Relaxed structures from a DFT study of Ru(cyclo[CCHCHCHCHCH]) adsorbed on Ru/Si-terminated CsCl-type RuSi(110)

They can include metastable forms and reference structures, such as a clean host or a free molecule. Learned potentials proposed many of the starting structures, and made any amorphous part.

A slab (C6H5Ru33Si32), relaxed in rev-vdW-DF2 with the first 32 atoms held:
76
Lattice="10.1525 0 0 -3.3842 9.5719 0 0 0 27.5" pbc="T T F"
Ru 0.846 1.196 6
Si 3.384 1.196 6
Ru 5.922 1.196 6
Si 8.46 1.196 6
Si 0 3.59 6
Ru 2.538 3.59 6
Si 5.076 3.59 6
Ru 7.614 3.59 6
Ru -0.846 5.982 6
Si 1.692 5.982 6
Ru 4.23 5.982 6
Si 6.768 5.982 6
Si -1.692 8.375 6
Ru 0.846 8.375 6
Si 3.384 8.375 6
Ru 5.922 8.375 6
Si 0 0 8.072
Ru 2.538 0 8.072
Si 5.076 0 8.072
Ru 7.614 0 8.072
Ru -0.846 2.393 8.072
Si 1.692 2.393 8.072
Ru 4.23 2.393 8.072
Si 6.768 2.393 8.072
Si -1.692 4.786 8.072
Ru 0.846 4.786 8.072
Si 3.384 4.786 8.072
Ru 5.922 4.786 8.072
Ru -2.538 7.179 8.072
Si 0 7.179 8.072
Ru 2.538 7.179 8.072
Si 5.076 7.179 8.072
Ru 0.904 1.156 10.148
Ru 5.922 1.191 10.082
Ru 2.519 3.59 10.098
Ru 7.602 3.599 10.07
Ru -0.841 5.986 10.082
Ru 4.231 5.982 10.081
Ru 0.827 8.389 10.109
Ru 5.917 8.394 10.099
Si 3.396 1.2 10.207
Si 8.45 1.202 10.185
Si -0.008 3.599 10.186
Si 5.08 3.603 10.164
Si 1.695 5.983 10.182
Si 6.758 5.977 10.164
Si -1.691 8.364 10.208
Si 3.386 8.373 10.182
Ru 7.574 0.008 12.135
Ru 4.259 2.44 12.101
Ru 9.288 2.406 12.103
Ru 0.825 4.824 12.135
Ru 5.929 4.785 12.121
Ru 7.582 7.139 12.102
Ru 2.567 7.16 12.117
Si 0.014 7.177 12.238
Si 1.702 9.561 12.236
Si 6.803 2.419 12.258
Si 1.741 2.526 12.259
Si 8.449 4.747 12.259
Si 3.404 4.806 12.3
Si 5.066 7.157 12.301
Ru -0.739 9.501 12.272
Si 6.662 9.484 12.269
Ru 0.89 1.177 14.012
C 2.555 0.01 14.391
H 3.744 1.851 14.634
H -2.162 7.846 14.664
C 2.878 1.286 14.997
C -1.917 8.855 15.014
C 1.998 1.912 15.922
C -2.794 9.484 15.941
H 2.204 2.935 16.242
C 0.814 1.254 16.347
H 6.469 8.951 16.277
H 0.116 1.752 17.02

A slab (C6H5Ru33Si32), relaxed in rev-vdW-DF2 with the first 32 atoms held:
76
Lattice="10.1525 0 0 -3.3842 9.5719 0 0 0 27.5" pbc="T T F"
Ru 0.846 1.196 6
Si 3.384 1.196 6
Ru 5.922 1.196 6
Si 8.46 1.196 6
Si 0 3.59 6
Ru 2.538 3.59 6
Si 5.076 3.59 6
Ru 7.614 3.59 6
Ru -0.846 5.982 6
Si 1.692 5.982 6
Ru 4.23 5.982 6
Si 6.768 5.982 6
Si -1.692 8.375 6
Ru 0.846 8.375 6
Si 3.384 8.375 6
Ru 5.922 8.375 6
Si 0 0 8.072
Ru 2.538 0 8.072
Si 5.076 0 8.072
Ru 7.614 0 8.072
Ru -0.846 2.393 8.072
Si 1.692 2.393 8.072
Ru 4.23 2.393 8.072
Si 6.768 2.393 8.072
Si -1.692 4.786 8.072
Ru 0.846 4.786 8.072
Si 3.384 4.786 8.072
Ru 5.922 4.786 8.072
Ru -2.538 7.179 8.072
Si 0 7.179 8.072
Ru 2.538 7.179 8.072
Si 5.076 7.179 8.072
Ru 0.851 1.199 10.082
Ru 5.923 1.196 10.081
Ru 2.519 3.603 10.108
Ru 7.609 3.607 10.098
Ru -0.789 5.942 10.148
Ru 4.23 5.977 10.082
Ru 0.827 8.375 10.098
Ru 5.909 8.385 10.07
Si 3.387 1.196 10.182
Si 8.45 1.19 10.164
Si 0 3.577 10.207
Si 5.078 3.587 10.182
Si 1.704 5.986 10.207
Si 6.757 5.987 10.186
Si -1.701 8.384 10.185
Si 3.387 8.388 10.164
Ru 2.517 0.037 12.135
Ru 4.259 2.373 12.117
Ru 9.273 2.352 12.102
Ru 5.881 4.793 12.135
Ru 2.566 7.224 12.101
Ru 7.597 7.192 12.103
Ru 4.235 9.568 12.121
Si 1.706 2.389 12.237
Si 3.393 4.774 12.237
Si 5.095 0.019 12.301
Si 6.757 2.369 12.3
Ru 0.951 4.711 12.271
Si 8.353 4.697 12.264
Si 5.11 7.204 12.259
Si 0.048 7.311 12.264
Si 6.756 9.532 12.259
Ru -0.806 5.955 14.012
C 0.852 4.778 14.39
H -0.487 3.045 14.647
H 2.047 6.614 14.648
C -0.241 4.051 15.003
C 1.178 6.049 15.004
C -1.12 4.678 15.93
C 0.297 6.672 15.931
H 8.139 4.145 16.258
C -0.891 6.016 16.347
H 0.506 7.691 16.26
H -1.591 6.512 17.02

A slab (C6H5Ru33Si32), relaxed in rev-vdW-DF2 with the first 32 atoms held:
76
Lattice="10.1525 0 0 -3.3842 9.5719 0 0 0 27.5" pbc="T T F"
Ru 0.846 1.196 6
Si 3.384 1.196 6
Ru 5.922 1.196 6
Si 8.46 1.196 6
Si 0 3.59 6
Ru 2.538 3.59 6
Si 5.076 3.59 6
Ru 7.614 3.59 6
Ru -0.846 5.982 6
Si 1.692 5.982 6
Ru 4.23 5.982 6
Si 6.768 5.982 6
Si -1.692 8.375 6
Ru 0.846 8.375 6
Si 3.384 8.375 6
Ru 5.922 8.375 6
Si 0 0 8.072
Ru 2.538 0 8.072
Si 5.076 0 8.072
Ru 7.614 0 8.072
Ru -0.846 2.393 8.072
Si 1.692 2.393 8.072
Ru 4.23 2.393 8.072
Si 6.768 2.393 8.072
Si -1.692 4.786 8.072
Ru 0.846 4.786 8.072
Si 3.384 4.786 8.072
Ru 5.922 4.786 8.072
Ru -2.538 7.179 8.072
Si 0 7.179 8.072
Ru 2.538 7.179 8.072
Si 5.076 7.179 8.072
Ru 0.862 1.203 10.102
Ru 5.934 1.184 10.078
Ru 2.503 3.629 10.127
Ru 7.618 3.588 10.071
Ru -0.842 5.973 10.099
Ru 4.22 5.998 10.108
Ru 0.883 8.35 10.112
Ru 5.918 8.384 10.08
Si 3.389 1.198 10.198
Si 8.459 1.194 10.168
Si -0.013 3.567 10.177
Si 5.085 3.58 10.179
Si 1.694 5.989 10.228
Si 6.769 5.987 10.167
Si -1.698 8.378 10.174
Si 3.405 8.392 10.182
Ru 7.62 0.013 12.125
Ru 4.246 2.385 12.121
Ru 9.273 2.378 12.106
Ru 5.977 4.79 12.107
Ru 7.563 7.195 12.117
Ru -0.837 9.534 12.128
Si 5.083 0.033 12.244
Si 3.518 4.843 12.236
Ru 0.768 4.91 12.232
Si -0.087 7.186 12.198
Ru 2.561 7.159 12.218
Si 1.594 2.217 12.349
Si 6.718 2.387 12.264
Si -1.677 4.799 12.264
Si 5.066 7.183 12.277
Si 6.762 9.556 12.297
Ru 2.494 3.609 13.941
C 1.303 5.331 14.165
C 2.189 6.495 14.411
H 1.741 7.498 14.534
C 0.994 4.417 15.247
C 3.291 6.176 15.263
H 0.042 3.898 15.361
H 4.101 6.896 15.413
C 3.313 4.954 15.946
C 2.126 4.144 16.062
H 4.182 4.69 16.551
H 2.091 3.364 16.826

A slab (C6H5Ru33Si32), relaxed in rev-vdW-DF2 with the first 32 atoms held:
76
Lattice="10.1525 0 0 -3.3842 9.5719 0 0 0 27.5" pbc="T T F"
Ru 0.846 1.196 6
Si 3.384 1.196 6
Ru 5.922 1.196 6
Si 8.46 1.196 6
Si 0 3.59 6
Ru 2.538 3.59 6
Si 5.076 3.59 6
Ru 7.614 3.59 6
Ru -0.846 5.982 6
Si 1.692 5.982 6
Ru 4.23 5.982 6
Si 6.768 5.982 6
Si -1.692 8.375 6
Ru 0.846 8.375 6
Si 3.384 8.375 6
Ru 5.922 8.375 6
Si 0 0 8.072
Ru 2.538 0 8.072
Si 5.076 0 8.072
Ru 7.614 0 8.072
Ru -0.846 2.393 8.072
Si 1.692 2.393 8.072
Ru 4.23 2.393 8.072
Si 6.768 2.393 8.072
Si -1.692 4.786 8.072
Ru 0.846 4.786 8.072
Si 3.384 4.786 8.072
Ru 5.922 4.786 8.072
Ru -2.538 7.179 8.072
Si 0 7.179 8.072
Ru 2.538 7.179 8.072
Si 5.076 7.179 8.072
Ru 0.822 1.163 10.074
Ru 5.948 1.15 10.131
Ru 2.534 3.57 10.083
Ru 7.587 3.585 10.072
Ru -0.839 5.968 10.07
Ru 4.218 5.974 10.099
Ru 0.847 8.369 10.1
Ru 5.861 8.379 10.118
Si 3.369 1.201 10.207
Si 8.446 1.211 10.228
Si 0.026 3.61 10.164
Si 5.07 3.595 10.187
Si 1.702 5.992 10.181
Si 6.762 5.968 10.161
Si -1.653 8.382 10.189
Si 3.376 8.372 10.2
Ru 4.237 2.403 12.13
Ru -0.819 2.483 12.082
Ru 0.888 4.827 12.12
Ru 5.926 4.808 12.133
Ru 7.627 7.133 12.079
Ru 2.558 7.209 12.141
Si -3.338 9.48 12.104
Ru 2.557 0.027 12.158
Si 6.775 2.426 12.204
Si -1.68 4.777 12.24
Si 5.065 7.171 12.241
Si 5.096 0.006 12.286
Ru 7.676 0.06 12.333
Si 3.405 4.791 12.261
Si -0.005 7.219 12.274
Si 1.745 2.468 12.564
Ru 0.484 1.136 14.072
C 8.58 0.288 14.343
H 6.169 7.895 14.536
H 7.918 2.365 14.674
C 6.144 8.923 14.908
C 8.632 1.593 14.962
C -0.518 1.964 15.904
C -3.011 9.274 15.858
H -2.287 8.519 16.169
C 0.465 1.03 16.338
H -0.484 2.998 16.253
H 1.253 1.326 17.031

A slab (C6H5Ru33Si32), relaxed in rev-vdW-DF2 with the first 32 atoms held:
76
Lattice="10.1525 0 0 -3.3842 9.5719 0 0 0 27.5" pbc="T T F"
Ru 0.846 1.196 6
Si 3.384 1.196 6
Ru 5.922 1.196 6
Si 8.46 1.196 6
Si 0 3.59 6
Ru 2.538 3.59 6
Si 5.076 3.59 6
Ru 7.614 3.59 6
Ru -0.846 5.982 6
Si 1.692 5.982 6
Ru 4.23 5.982 6
Si 6.768 5.982 6
Si -1.692 8.375 6
Ru 0.846 8.375 6
Si 3.384 8.375 6
Ru 5.922 8.375 6
Si 0 0 8.072
Ru 2.538 0 8.072
Si 5.076 0 8.072
Ru 7.614 0 8.072
Ru -0.846 2.393 8.072
Si 1.692 2.393 8.072
Ru 4.23 2.393 8.072
Si 6.768 2.393 8.072
Si -1.692 4.786 8.072
Ru 0.846 4.786 8.072
Si 3.384 4.786 8.072
Ru 5.922 4.786 8.072
Ru -2.538 7.179 8.072
Si 0 7.179 8.072
Ru 2.538 7.179 8.072
Si 5.076 7.179 8.072
Ru 0.846 1.196 10.09
Ru 5.93 1.191 10.08
Ru 2.539 3.591 10.126
Ru 7.615 3.589 10.077
Ru -0.853 5.988 10.08
Ru 4.232 5.985 10.088
Ru 0.846 8.376 10.077
Ru 5.923 8.376 10.079
Si 3.397 1.198 10.208
Si 8.457 1.192 10.169
Si -0.002 3.602 10.209
Si 5.079 3.576 10.208
Si 1.678 5.981 10.208
Si 6.773 5.987 10.168
Si -1.695 8.37 10.169
Si 3.387 8.381 10.168
Ru 9.252 2.369 12.117
Ru 5.977 4.81 12.116
Ru 2.542 7.239 12.116
Ru 7.602 7.188 12.119
Ru -0.851 9.512 12.117
Ru 4.242 9.564 12.119
Ru 4.277 2.358 12.169
Ru 0.798 4.818 12.169
Si 5.071 0.045 12.262
Si 1.515 2.142 12.277
Si 6.724 2.383 12.261
Si -1.648 4.796 12.262
Si 3.561 5.036 12.262
Si 0.005 7.134 12.262
Si 5.106 7.221 12.313
Si 6.739 9.531 12.313
Ru 2.543 3.598 13.691
C 2.57 3.633 15.684
H 3.81 5.417 15.778
H 1.337 1.858 15.922
C 3.28 4.651 16.348
C 1.892 2.652 16.428
C 3.308 4.682 17.742
C 1.927 2.692 17.823
H 3.859 5.472 18.256
H 1.4 1.93 18.4
C 2.633 3.704 18.477
H 2.658 3.732 19.567
